Relaxed surfaces of Hf3PtN (Cmcm)

Miller indices refer to the conventional cell with roughly a = 3.3 Å, b = 11.3 Å, c = 8.8 Å. A slab's termination, or an adsorbate's site, needn't be the most stable one. Unless it was free, the lattice is the bulk crystal's, which may come from another functional.

A (130) slab (24 Hf, 8 N and 8 Pt atoms), relaxed in RPBE:
40
Lattice="7.6109 0 0 0 8.9003 0 0 0 23.7929" pbc="T T F"
Pt 2.176 6.675 7.638
Hf 7.569 4.898 7.943
Hf 4.901 6.675 7.857
Hf 7.569 8.452 7.943
N 5.41 4.452 8.094
N 5.41 8.898 8.094
Hf 3.216 0.499 8.483
Hf 3.216 3.951 8.483
Pt 1.047 2.225 8.648
Hf 5.8 2.225 8.591
Pt 7.595 6.675 9.899
Hf 2.796 6.675 10.249
Hf 5.434 4.946 10.428
Hf 5.434 8.404 10.428
N 3.206 0.018 10.657
N 3.206 4.432 10.657
Hf 0.993 0.476 10.909
Hf 0.993 3.974 10.909
Hf 3.713 2.225 11.075
Pt 6.512 2.225 11.209
Pt 5.28 6.675 12.584
Hf 0.469 6.675 12.718
Hf 3.189 4.926 12.884
Hf 3.189 8.424 12.884
N 0.976 4.469 13.136
N 0.976 8.882 13.136
Hf 6.359 0.496 13.365
Hf 6.359 3.954 13.365
Hf 1.386 2.225 13.544
Pt 4.198 2.225 13.894
Pt 3.135 6.675 15.145
Hf 5.993 6.675 15.202
Hf 0.966 4.949 15.309
Hf 0.966 8.401 15.309
N 6.383 0.002 15.699
N 6.383 4.448 15.699
Hf 4.224 0.448 15.849
Hf 4.224 4.002 15.849
Hf 6.892 2.225 15.936
Pt 2.006 2.225 16.155

A (130) slab with O added as an adsorbate (24 Hf, 8 N, 1 O and 8 Pt atoms), relaxed in RPBE with the first 20 atoms held:
41
Lattice="7.6109 0 0 0 8.9003 0 0 0 23.7929" pbc="T T F"
Pt 2.176 6.675 6.388
Hf 4.901 6.675 6.607
Hf 7.569 4.898 6.693
Hf 7.569 8.452 6.693
N 5.41 4.452 6.844
N 5.41 8.898 6.844
Hf 3.216 0.499 7.233
Hf 3.216 3.951 7.233
Hf 5.8 2.225 7.341
Pt 1.047 2.225 7.398
Pt 7.595 6.675 8.649
Hf 2.796 6.675 8.999
Hf 5.434 4.946 9.178
Hf 5.434 8.404 9.178
N 3.206 0.018 9.407
N 3.206 4.432 9.407
Hf 0.993 0.476 9.659
Hf 0.993 3.974 9.659
Hf 3.713 2.225 9.825
Pt 6.512 2.225 9.959
Pt 5.289 6.675 11.346
Hf 0.474 6.675 11.46
Hf 3.192 4.925 11.642
Hf 3.192 8.425 11.642
N 0.971 4.47 11.906
N 0.971 8.881 11.906
Hf 6.351 0.507 12.121
Hf 6.351 3.943 12.121
Hf 1.392 2.225 12.278
Pt 4.174 2.225 12.629
Pt 3.156 6.676 13.893
Hf 5.953 6.675 13.965
Hf 0.983 4.958 14.069
Hf 0.984 8.393 14.069
N 6.381 4.482 14.404
N 6.381 8.869 14.404
Hf 4.265 0.518 14.703
Hf 6.834 2.225 14.744
Hf 4.265 3.932 14.703
Pt 1.888 2.226 14.9
O 4.976 2.225 15.757

A (130) slab with O added as an adsorbate (24 Hf, 8 N, 1 O and 8 Pt atoms), relaxed in RPBE with the first 20 atoms held:
41
Lattice="7.6109 0 0 0 8.9003 0 0 0 23.7929" pbc="T T F"
Pt 2.176 6.675 6.388
Hf 4.901 6.675 6.607
Hf 7.569 4.898 6.693
Hf 7.569 8.452 6.693
N 5.41 4.452 6.844
N 5.41 8.898 6.844
Hf 3.216 0.499 7.233
Hf 3.216 3.951 7.233
Hf 5.8 2.225 7.341
Pt 1.047 2.225 7.398
Pt 7.595 6.675 8.649
Hf 2.796 6.675 8.999
Hf 5.434 4.946 9.178
Hf 5.434 8.404 9.178
N 3.206 0.018 9.407
N 3.206 4.432 9.407
Hf 0.993 0.476 9.659
Hf 0.993 3.974 9.659
Hf 3.713 2.225 9.825
Pt 6.512 2.225 9.959
Pt 5.3 6.675 11.367
Hf 0.479 6.675 11.481
Hf 3.191 4.923 11.622
Hf 3.191 8.428 11.621
N 1 4.457 11.92
N 1 8.894 11.92
Hf 6.384 0.484 12.131
Hf 6.384 3.966 12.131
Hf 1.398 2.225 12.299
Pt 4.207 2.225 12.607
Pt 3.252 6.676 13.81
Hf 6.057 6.675 14.057
Hf 0.981 5.022 14.15
Hf 0.98 8.328 14.151
N 6.353 0.088 14.412
N 6.353 4.362 14.412
Hf 4.221 0.46 14.575
Hf 4.221 3.989 14.575
Hf 6.902 2.225 14.71
Pt 1.986 2.226 14.899
O 0.229 6.676 15.203

A (130) slab with O2H added as an adsorbate (1 H, 24 Hf, 8 N, 2 O and 8 Pt atoms), relaxed in RPBE with the first 20 atoms held:
43
Lattice="7.6109 0 0 0 8.9003 0 0 0 23.7929" pbc="T T F"
Pt 2.176 6.675 6.388
Hf 4.901 6.675 6.607
Hf 7.569 4.898 6.693
Hf 7.569 8.452 6.693
N 5.41 4.452 6.844
N 5.41 8.898 6.844
Hf 3.216 0.499 7.233
Hf 3.216 3.951 7.233
Hf 5.8 2.225 7.341
Pt 1.047 2.225 7.398
Pt 7.595 6.675 8.649
Hf 2.796 6.675 8.999
Hf 5.434 4.946 9.178
Hf 5.434 8.404 9.178
N 3.206 0.018 9.407
N 3.206 4.432 9.407
Hf 0.993 0.476 9.659
Hf 0.993 3.974 9.659
Hf 3.713 2.225 9.825
Pt 6.512 2.225 9.959
Hf 0.451 6.675 11.439
Pt 5.274 6.679 11.409
Hf 3.18 4.905 11.613
Hf 3.203 8.448 11.643
N 0.954 4.481 11.888
N 0.971 8.888 11.898
Hf 6.338 0.494 12.133
Hf 6.342 3.957 12.113
Hf 1.392 2.254 12.263
Pt 4.213 2.201 12.641
Pt 3.154 6.587 13.778
Hf 0.974 4.96 14.049
Hf 1.009 8.401 14.037
Hf 5.968 6.69 14.145
N 6.547 0.104 14.314
N 6.381 4.472 14.449
Hf 4.215 3.936 14.597
Hf 6.934 2.265 14.684
Hf 4.335 0.403 14.876
Pt 2.043 2.154 14.86
H 3.414 7.061 16.077
O 5.249 7.809 16.056
O 3.833 7.788 16.646

A (130) slab with H added as an adsorbate (1 H, 24 Hf, 8 N and 8 Pt atoms), relaxed in RPBE with the first 20 atoms held:
41
Lattice="7.6109 0 0 0 8.9003 0 0 0 23.7929" pbc="T T F"
Pt 2.176 6.675 6.388
Hf 4.901 6.675 6.607
Hf 7.569 4.898 6.693
Hf 7.569 8.452 6.693
N 5.41 4.452 6.844
N 5.41 8.898 6.844
Hf 3.216 0.499 7.233
Hf 3.216 3.951 7.233
Hf 5.8 2.225 7.341
Pt 1.047 2.225 7.398
Pt 7.595 6.675 8.649
Hf 2.796 6.675 8.999
Hf 5.434 4.946 9.178
Hf 5.434 8.404 9.178
N 3.206 0.018 9.407
N 3.206 4.432 9.407
Hf 0.993 0.476 9.659
Hf 0.993 3.974 9.659
Hf 3.713 2.225 9.825
Pt 6.512 2.225 9.959
Pt 5.281 6.675 11.341
Hf 0.471 6.675 11.479
Hf 3.193 4.923 11.633
Hf 3.193 8.427 11.632
N 0.981 4.468 11.901
N 0.981 8.883 11.901
Hf 6.354 0.493 12.12
Hf 6.354 3.958 12.12
Hf 1.378 2.225 12.282
Pt 4.186 2.225 12.648
Pt 3.156 6.676 13.874
Hf 6.004 6.675 13.971
Hf 0.955 4.953 14.078
Hf 0.955 8.397 14.078
N 6.358 0.03 14.444
N 6.358 4.421 14.444
Hf 4.203 0.433 14.593
Hf 4.202 4.017 14.593
Hf 6.882 2.225 14.687
Pt 1.98 2.225 14.877
H 0.169 6.675 15.034

A (130) slab with H added as an adsorbate (1 H, 24 Hf, 8 N and 8 Pt atoms), relaxed in RPBE with the first 20 atoms held:
41
Lattice="7.6109 0 0 0 8.9003 0 0 0 23.7929" pbc="T T F"
Pt 2.176 6.675 6.388
Hf 4.901 6.675 6.607
Hf 7.569 4.898 6.693
Hf 7.569 8.452 6.693
N 5.41 4.452 6.844
N 5.41 8.898 6.844
Hf 3.216 0.499 7.233
Hf 3.216 3.951 7.233
Hf 5.8 2.225 7.341
Pt 1.047 2.225 7.398
Pt 7.595 6.675 8.649
Hf 2.796 6.675 8.999
Hf 5.434 4.946 9.178
Hf 5.434 8.404 9.178
N 3.206 0.018 9.407
N 3.206 4.432 9.407
Hf 0.993 0.476 9.659
Hf 0.993 3.974 9.659
Hf 3.713 2.225 9.825
Pt 6.512 2.225 9.959
Pt 5.289 6.675 11.331
Hf 0.48 6.675 11.467
Hf 3.195 4.928 11.643
Hf 3.195 8.422 11.643
N 0.976 4.47 11.891
N 0.976 8.881 11.891
Hf 6.355 0.496 12.12
Hf 6.355 3.954 12.119
Hf 1.386 2.225 12.277
Pt 4.196 2.225 12.643
Pt 3.14 6.675 13.901
Hf 5.965 6.675 13.958
Hf 0.976 4.941 14.064
Hf 0.975 8.41 14.064
N 6.394 4.472 14.444
N 6.394 8.878 14.444
Hf 4.231 0.466 14.614
Hf 4.231 3.984 14.614
Hf 6.895 2.225 14.684
Pt 1.995 2.225 14.883
H 5.072 2.225 15.693

A (130) slab with H added as an adsorbate (1 H, 24 Hf, 8 N and 8 Pt atoms), relaxed in RPBE with the first 20 atoms held:
41
Lattice="7.6109 0 0 0 8.9003 0 0 0 23.7929" pbc="T T F"
Pt 2.176 6.675 6.388
Hf 4.901 6.675 6.607
Hf 7.569 4.898 6.693
Hf 7.569 8.452 6.693
N 5.41 4.452 6.844
N 5.41 8.898 6.844
Hf 3.216 0.499 7.233
Hf 3.216 3.951 7.233
Hf 5.8 2.225 7.341
Pt 1.047 2.225 7.398
Pt 7.595 6.675 8.649
Hf 2.796 6.675 8.999
Hf 5.434 4.946 9.178
Hf 5.434 8.404 9.178
N 3.206 0.018 9.407
N 3.206 4.432 9.407
Hf 0.993 0.476 9.659
Hf 0.993 3.974 9.659
Hf 3.713 2.225 9.825
Pt 6.512 2.225 9.959
Pt 5.257 6.675 11.33
Hf 0.445 6.675 11.459
Hf 3.181 4.921 11.64
Hf 3.181 8.429 11.64
N 0.955 4.474 11.885
N 0.955 8.877 11.885
Hf 6.31 0.519 12.12
Hf 6.31 3.931 12.12
Hf 1.333 2.225 12.266
Pt 4.096 2.225 12.735
Pt 3.129 6.675 13.906
Hf 5.985 6.675 13.938
Hf 0.945 4.953 14.043
Hf 0.945 8.397 14.043
N 6.388 4.457 14.454
N 6.388 8.893 14.454
Hf 4.235 0.414 14.66
Hf 6.888 2.225 14.689
Hf 4.235 4.037 14.66
Pt 2.08 2.225 14.925
H 0.986 2.225 16.189

A (130) slab with CH3 added as an adsorbate (1 C, 3 H, 24 Hf, 8 N and 8 Pt atoms), relaxed in RPBE with the first 20 atoms held:
44
Lattice="7.6109 0 0 0 8.9003 0 0 0 23.7929" pbc="T T F"
Pt 2.176 6.675 6.388
Hf 4.901 6.675 6.607
Hf 7.569 4.898 6.693
Hf 7.569 8.452 6.693
N 5.41 4.452 6.844
N 5.41 8.898 6.844
Hf 3.216 0.499 7.233
Hf 3.216 3.951 7.233
Hf 5.8 2.225 7.341
Pt 1.047 2.225 7.398
Pt 7.595 6.675 8.649
Hf 2.796 6.675 8.999
Hf 5.434 4.946 9.178
Hf 5.434 8.404 9.178
N 3.206 0.018 9.407
N 3.206 4.432 9.407
Hf 0.993 0.476 9.659
Hf 0.993 3.974 9.659
Hf 3.713 2.225 9.825
Pt 6.512 2.225 9.959
Pt 5.29 6.675 11.341
Hf 0.478 6.675 11.5
Hf 3.193 4.923 11.634
Hf 3.192 8.428 11.633
N 0.987 4.466 11.902
N 0.987 8.885 11.903
Hf 6.363 0.489 12.122
Hf 6.363 3.961 12.122
Hf 1.383 2.225 12.283
Pt 4.192 2.225 12.635
Pt 3.177 6.676 13.857
Hf 6.026 6.675 13.997
Hf 0.957 4.964 14.097
Hf 0.958 8.386 14.098
N 6.36 0.045 14.431
N 6.361 4.405 14.431
Hf 4.209 0.44 14.583
Hf 4.209 4.01 14.582
Hf 6.888 2.225 14.684
Pt 1.989 2.225 14.882
C 0.149 6.675 15.848
H 0.666 5.807 16.32
H 6.754 6.673 16.331
H 0.665 7.542 16.321

A (130) slab with CH3 added as an adsorbate (1 C, 3 H, 24 Hf, 8 N and 8 Pt atoms), relaxed in RPBE with the first 20 atoms held:
44
Lattice="7.6109 0 0 0 8.9003 0 0 0 23.7929" pbc="T T F"
Pt 2.176 6.675 6.388
Hf 4.901 6.675 6.607
Hf 7.569 4.898 6.693
Hf 7.569 8.452 6.693
N 5.41 4.452 6.844
N 5.41 8.898 6.844
Hf 3.216 0.499 7.233
Hf 3.216 3.951 7.233
Hf 5.8 2.225 7.341
Pt 1.047 2.225 7.398
Pt 7.595 6.675 8.649
Hf 2.796 6.675 8.999
Hf 5.434 4.946 9.178
Hf 5.434 8.404 9.178
N 3.206 0.018 9.407
N 3.206 4.432 9.407
Hf 0.993 0.476 9.659
Hf 0.993 3.974 9.659
Hf 3.713 2.225 9.825
Pt 6.512 2.225 9.959
Pt 5.287 6.675 11.328
Hf 0.48 6.675 11.467
Hf 3.192 4.928 11.644
Hf 3.193 8.423 11.644
N 0.97 4.469 11.891
N 0.97 8.881 11.891
Hf 6.342 0.499 12.115
Hf 6.342 3.951 12.115
Hf 1.38 2.225 12.264
Pt 4.186 2.225 12.682
Pt 3.134 6.675 13.909
Hf 5.96 6.675 13.954
Hf 0.968 4.927 14.062
Hf 0.968 8.423 14.062
N 6.391 4.481 14.442
N 6.39 8.87 14.442
Hf 4.224 0.446 14.633
Hf 4.224 4.004 14.633
Hf 6.866 2.225 14.698
Pt 1.977 2.224 14.864
C 5.205 2.229 16.501
H 4.685 1.37 16.975
H 6.208 2.23 17.004
H 4.686 3.091 16.972

A (130) slab (30 Hf, 10 N and 10 Pt atoms), relaxed in r2SCAN:
50
Lattice="7.5311 0 0 0 8.791 0 0 0 26.188" pbc="T T F"
Pt 2.154 6.593 7.672
Hf 4.837 6.593 7.829
Hf 7.495 4.865 7.925
Hf 7.495 8.322 7.925
N 5.348 4.402 8.1
N 5.348 8.785 8.1
Hf 3.151 0.511 8.46
Hf 5.728 2.198 8.542
Hf 3.151 3.885 8.46
Pt 0.995 2.198 8.668
Pt 7.497 6.593 9.906
Hf 2.764 6.593 10.228
Hf 5.374 4.864 10.371
Hf 5.374 8.322 10.371
N 3.173 0.02 10.606
N 3.173 4.376 10.606
Hf 0.982 0.474 10.891
Hf 0.982 3.922 10.891
Hf 3.651 2.198 11.048
Pt 6.433 2.198 11.143
Pt 5.297 6.593 12.437
Hf 0.515 6.593 12.701
Hf 3.171 4.894 12.839
Hf 3.171 8.293 12.839
N 0.971 0 13.094
N 0.971 4.395 13.094
Hf 6.302 0.498 13.349
Hf 6.302 3.897 13.349
Hf 1.426 2.198 13.487
Pt 4.175 2.198 13.751
Pt 3.04 6.593 15.045
Hf 5.821 6.593 15.14
Hf 0.96 4.869 15.297
Hf 0.96 8.317 15.297
N 6.3 4.415 15.581
N 6.3 8.771 15.581
Hf 4.099 0.469 15.817
Hf 4.099 3.927 15.817
Hf 6.708 2.198 15.96
Pt 1.975 2.198 16.282
Pt 0.947 6.593 17.52
Hf 3.745 6.593 17.646
Hf 6.322 4.906 17.728
Hf 6.322 8.28 17.728
N 4.125 0.006 18.088
N 4.125 4.389 18.088
Hf 1.978 0.469 18.263
Hf 1.978 3.926 18.263
Hf 4.636 2.198 18.359
Pt 7.318 2.198 18.516

A (011) slab (18 Hf, 6 N and 6 Pt atoms), relaxed in r2SCAN:
30
Lattice="3.3135 0 0 0 14.3297 0 0 0 24.6883" pbc="T T F"
Hf 0 13.435 7.716
Hf 1.657 10.799 7.854
Hf 0 2.984 8.405
Pt 1.657 0.884 8.843
N 1.657 4.447 8.776
Pt 1.657 8.151 9.037
N 0 11.696 9.004
Hf 0 5.91 9.299
Hf 0 9.911 10.332
Hf 1.657 12.567 10.297
Hf 1.657 3.562 10.964
Hf 0 0.903 11.07
Hf 1.657 7.499 11.712
Pt 0 5.42 12.174
N 1.657 1.772 12.344
N 0 8.937 12.344
Pt 0 12.454 12.514
Hf 1.657 10.374 12.977
Hf 0 2.641 13.618
Hf 1.657 14.311 13.724
Hf 1.657 5.307 14.391
Hf 0 7.962 14.356
Hf 0 11.963 15.389
N 0 6.177 15.684
Pt 1.657 9.722 15.651
Pt 1.657 2.659 15.846
N 1.657 13.426 15.912
Hf 0 0.56 16.283
Hf 1.657 7.074 16.834
Hf 0 4.438 16.972

A (112) slab (48 Hf, 16 N and 16 Pt atoms), relaxed in r2SCAN:
80
Lattice="11.009 0 0 -1.9946 11.6215 0 0 0 25.3056" pbc="T T F"
N 3.505 0.988 7.815
N 8.947 0.533 7.969
Hf 2.132 2.362 8.236
Pt -0.134 3.821 8.248
Hf 1.16 8.057 8.326
Pt -1.082 9.389 8.287
Hf 5.24 1.62 8.668
Hf 8.479 2.37 8.766
Hf 4.294 7.335 8.787
Hf 7.378 8.171 8.819
Hf 10.724 0.214 8.884
Hf 6.558 5.194 8.933
Hf 5.563 11.006 8.901
Hf 9.71 6.147 9.071
Hf 0.958 11.197 9.218
Pt 4.195 3.992 9.372
Hf 1.874 5.341 9.428
Pt 3.182 9.692 9.384
N 1.54 1.222 9.984
N 7.073 1.166 10.043
N 0.52 7.031 10.074
N 6.02 6.989 10.128
Hf 0.108 2.845 10.704
Pt 8.778 4.278 10.731
Pt 7.75 10.063 10.702
Hf -0.872 8.701 10.794
Hf 3.286 2.112 11.248
Hf 6.413 3.009 11.253
Hf 2.282 7.853 11.273
Hf 5.375 8.807 11.341
Hf 5.619 0.035 11.38
Hf 4.639 5.817 11.445
Hf 7.752 6.751 11.528
Hf 8.766 0.883 11.558
Hf 0.926 0.142 11.938
Pt 1.288 10.399 11.914
Pt 2.239 4.601 11.983
Hf -0.138 5.992 11.995
N 5.027 1.818 12.609
N 10.552 1.775 12.596
N 4.026 7.607 12.697
N 9.511 7.65 12.71
Hf 9.191 3.433 13.311
Pt 6.814 4.824 13.323
Hf 8.128 9.283 13.367
Pt 5.771 10.648 13.392
Hf 0.288 8.542 13.747
Hf 1.301 2.674 13.778
Hf 4.414 3.608 13.86
Hf 3.434 9.39 13.925
Hf 3.679 0.618 13.965
Hf 6.771 1.572 14.032
Hf 2.64 6.416 14.053
Hf 5.767 7.313 14.057
Hf 9.925 0.724 14.512
Pt 0.275 5.147 14.574
Hf 8.945 6.58 14.601
Pt -0.691 10.983 14.604
N 3.033 2.437 15.178
N 8.534 2.394 15.232
N 7.514 8.203 15.321
N 1.98 8.259 15.262
Hf 7.179 4.084 15.878
Pt 4.859 5.433 15.934
Pt 3.877 11.354 15.922
Hf 6.1 9.849 16.088
Hf 10.352 3.278 16.234
Hf 2.495 4.231 16.373
Hf 9.338 9.211 16.422
Hf 1.496 10.041 16.405
Hf 1.676 1.254 16.487
Hf 4.759 2.09 16.519
Hf 0.574 7.056 16.539
Hf 3.813 7.805 16.637
Pt 10.135 0.036 17.019
Hf 7.893 1.368 16.98
Pt 9.187 5.604 17.058
Hf 6.921 7.063 17.07
N 0.106 8.892 17.336
N 5.548 8.437 17.491

A (023) slab (48 Hf, 16 N and 16 Pt atoms), relaxed in r2SCAN:
80
Lattice="3.3135 0 0 0 38.2315 0 0 0 25.4083" pbc="T T F"
N 0 36.41 7.834
Pt 1.657 32.63 8.309
Pt 0 13.626 8.4
Hf 0 18.246 8.645
Hf 0 23.618 8.608
Hf 0 27.512 8.568
N 1.657 29.03 8.646
Hf 1.657 37.367 8.557
Hf 1.657 8.503 8.663
Hf 1.657 4.611 8.772
N 0 10.03 8.75
Hf 0 30.506 8.938
Hf 1.657 11.497 9.045
Hf 0 34.795 9.044
Hf 1.657 21.074 9.077
Hf 1.657 15.671 9.203
Hf 0 2.061 9.271
Pt 1.657 25.559 9.41
Pt 0 6.56 9.517
N 0 22.094 10.178
N 1.657 3.077 10.337
Pt 1.657 18.589 10.673
Pt 0 37.845 10.83
Hf 1.657 32.717 10.937
Hf 1.657 28.582 10.979
Hf 0 9.55 11.069
Hf 0 13.622 11.085
Hf 1.657 23.161 11.295
N 0 34.238 11.268
N 1.657 15.131 11.356
Hf 0 4.168 11.466
Hf 1.657 35.776 11.544
Hf 0 25.986 11.581
Hf 1.657 6.949 11.693
Hf 0 16.639 11.698
Pt 0 30.708 11.723
Hf 0 20.544 11.827
Pt 1.657 11.634 11.903
Hf 1.657 1.521 11.963
N 1.657 27.089 12.652
N 0 8.082 12.757
Hf 0 33.649 13.446
Pt 0 23.536 13.505
Hf 1.657 14.626 13.582
Pt 1.657 4.462 13.685
Hf 1.657 18.531 13.71
Hf 0 28.222 13.716
Hf 1.657 9.185 13.827
Hf 1.657 31.002 13.942
Hf 0 37.626 13.865
N 1.657 0.932 14.14
Hf 0 12.009 14.113
N 0 20.039 14.052
Hf 1.657 21.548 14.323
Hf 1.657 25.62 14.339
Hf 0 6.589 14.429
Hf 0 2.454 14.471
Pt 1.657 35.557 14.578
Pt 0 16.581 14.736
N 0 32.094 15.071
N 1.657 13.076 15.23
Pt 1.657 28.61 15.892
Pt 0 9.611 15.998
Hf 1.657 33.109 16.138
Hf 0 19.5 16.205
Hf 0 14.097 16.331
Hf 1.657 0.375 16.365
Hf 0 23.673 16.363
Hf 1.657 4.664 16.47
Hf 0 30.559 16.637
N 1.657 25.14 16.658
Hf 0 26.667 16.745
N 0 6.14 16.762
Hf 1.657 7.658 16.84
Hf 1.657 11.552 16.8
Hf 1.657 16.924 16.763
Hf 0 36.035 16.852
Pt 1.657 21.544 17.009
Pt 0 2.541 17.099
N 1.657 36.992 17.574

A (023) slab (24 Hf, 8 N and 8 Pt atoms), relaxed in r2SCAN with the first 18 atoms held:
40
Lattice="3.3135 0 0 1.6567 19.1158 0 0 0 24.7527" pbc="T T F"
Hf 1.657 14.587 10.369
Hf 1.657 18.569 10.499
Hf 1.657 9.113 10.551
N 1.657 0.982 10.748
Hf 3.313 11.966 10.944
Hf 3.313 2.51 10.997
Hf 3.313 6.492 11.126
Pt 3.313 16.565 11.393
N 1.657 13.052 12.049
Pt 3.313 9.538 12.704
Hf 1.657 0.496 12.971
Hf 1.657 4.477 13.101
Hf 3.313 14.137 13.153
N 3.313 6.006 13.35
Hf 1.657 16.99 13.546
Hf 1.657 7.535 13.599
Hf 1.657 11.516 13.728
Pt 3.313 2.473 13.995
Pt 1.657 18.619 7.785
Hf 3.313 9.577 7.901
Hf 3.313 4.135 8.021
Hf 3.313 13.514 7.97
N 1.657 15.039 8.071
Hf 1.657 6.999 8.364
Hf 3.313 16.501 8.4
Hf 1.657 1.52 8.556
Pt 1.657 11.531 8.76
N 3.313 8.026 9.455
Pt 1.657 4.479 10.063
N 3.313 18.085 14.646
Pt 1.657 14.584 15.335
Hf 3.313 5.491 15.574
Hf 3.313 9.636 15.678
Hf 1.657 19.113 15.715
N 1.657 11.086 16.024
Hf 3.313 12.604 16.125
Hf 1.657 2.955 16.234
Hf 3.313 16.528 16.196
Pt 1.657 7.563 16.329
N 3.313 3.958 16.893

A (132) slab (30 Hf, 10 N and 10 Pt atoms), relaxed in r2SCAN:
50
Lattice="7.5311 0 0 -3.1576 10.103 0 0 0 25.1518" pbc="T T F"
Pt 3.358 1.897 7.698
Hf 0.689 1.854 7.849
Hf 4.136 8.535 7.879
N 0.062 3.906 8.189
Hf 2.245 4.4 8.319
Hf 5.457 3.359 8.399
N 2.235 8.926 8.471
Hf 0.083 9.22 8.733
Pt 4.397 6.076 8.809
Hf -0.44 5.864 9.046
Hf 5.8 0.605 9.635
Pt 0.981 0.243 9.844
Hf 2.205 7.362 9.945
N 0.061 7.686 10.346
Hf 3.112 2.036 10.38
N 5.346 2.63 10.457
Hf 0.068 3.142 10.545
Hf -2.117 7.842 10.84
Pt 2.21 4.841 10.88
Hf 4.947 4.696 11.21
Pt 3.301 9.239 11.925
Hf 0.485 9.358 11.883
Hf 0.042 6.126 12.112
Hf 0.997 0.823 12.574
N 3.158 1.371 12.576
Hf 5.318 1.919 12.578
N 5.344 6.423 12.576
Hf 3.116 6.719 13.04
Pt -0.143 3.606 13.227
Hf 2.673 3.487 13.268
Hf -1.79 8.149 13.941
Hf 5.275 5.004 14.312
Pt 0.948 8.004 14.272
Hf 3.089 9.703 14.607
N 0.969 0.112 14.695
Hf 3.203 0.706 14.772
N 3.096 5.159 14.806
Hf 0.953 5.483 15.207
Pt 5.334 2.499 15.308
Hf 0.515 2.137 15.517
Hf 3.597 6.981 16.106
Pt -1.24 6.769 16.342
Hf 3.075 3.625 16.419
N 0.922 3.92 16.681
Hf 0.912 8.445 16.833
Hf -2.3 9.486 16.753
N 3.095 8.939 16.963
Hf 5.626 0.888 17.302
Hf -0.978 4.31 17.272
Pt 2.957 0.845 17.454

A (133) slab (36 Hf, 12 N and 12 Pt atoms), relaxed in r2SCAN with the first 25 atoms held:
60
Lattice="7.5311 0 0 -0.9709 11.535 0 0 0 26.7374" pbc="T T F"
Hf 2.631 9.734 11.294
Pt 2.134 3.811 11.477
N 0 6.7 11.471
Pt 5.397 9.588 11.466
Hf 4.9 3.666 11.648
Hf 5.332 6.89 11.992
Hf -0.012 11.117 12.316
N 3.158 0.126 12.42
Hf 5.357 0.671 12.524
Hf 0.012 4.898 12.848
Hf 0.444 8.122 13.192
Pt -0.053 2.2 13.374
N 5.344 5.088 13.369
Pt 3.211 7.976 13.363
Hf 2.714 2.054 13.546
Hf 3.145 5.278 13.889
Hf 5.332 9.505 14.214
N 0 10.05 14.317
Hf 2.199 10.594 14.421
Hf 5.357 3.286 14.746
Hf 5.788 6.51 15.089
Pt 5.291 0.588 15.271
N 3.158 3.476 15.266
Pt 1.024 6.365 15.26
Hf 0.527 0.442 15.443
Hf 0.534 1.482 7.787
Pt 3.252 1.467 7.795
Hf 2.132 10.224 8.348
Hf 5.385 2.816 8.646
N 0.039 3.389 8.604
Hf 2.22 3.898 8.856
Hf 4.278 8.046 9.129
Hf 4.805 11.37 9.431
Pt 4.362 5.42 9.553
N 2.208 8.388 9.553
Pt 0 11.125 9.556
Hf 7.05 5.204 9.802
Hf 0 8.451 10.112
Hf 3.113 1.203 10.425
N 5.323 1.723 10.557
Hf 0.004 2.25 10.704
Hf 2.187 6.526 10.871
Hf 0.971 3.661 15.859
Hf 3.15 7.912 16.025
N 5.361 8.454 16.197
Hf 0.032 9 16.349
Hf 3.155 1.696 16.615
Hf 3.65 4.946 16.943
Pt 2.233 10.561 17.142
N 0.964 1.784 17.159
Pt 6.329 4.79 17.159
Hf 4.904 10.377 17.469
Hf 6.428 2.098 17.677
Hf 0.942 6.267 17.898
N 3.125 6.773 18.136
Hf 5.283 7.345 18.085
Hf 0.049 11.494 18.422
N 6.599 0.365 18.701
Hf 2.572 8.667 18.936
Pt -0.101 8.616 18.981

A (021) slab (18 Hf, 6 N and 6 Pt atoms), relaxed in r2SCAN with the first 12 atoms held:
30
Lattice="3.3135 0 0 1.6567 10.4545 0 0 0 28.7857" pbc="T T F"
Pt 1.657 6.447 11.77
Hf 1.657 1.534 12.258
N 3.313 9.821 12.95
Hf 3.313 7.653 13.643
Pt 3.313 2.739 14.131
Hf 1.657 4.923 14.352
Hf 1.657 10.212 14.449
N 3.313 6.125 15.329
Hf 1.657 2.037 16.21
Hf 1.657 7.326 16.306
Pt 3.313 9.51 16.528
Hf 3.313 4.596 17.016
Hf 1.657 8.719 7.697
N 1.657 6.777 8.376
Hf 1.657 4.649 8.915
Pt 3.313 10.053 9.263
Hf 3.313 1.873 9.539
Hf 3.313 7.072 9.766
N 1.657 3.056 10.526
Hf 1.657 9.464 11.448
Hf 3.313 4.239 11.527
N 3.313 2.421 17.671
Hf 3.313 0.276 18.332
Pt 1.657 5.835 18.994
Hf 1.657 2.799 19.16
Hf 3.313 8.085 19.218
N 1.657 9.32 20.112
Hf 3.313 4.963 20.786
Hf 1.657 0.138 20.968
Pt 3.313 2.248 21.2
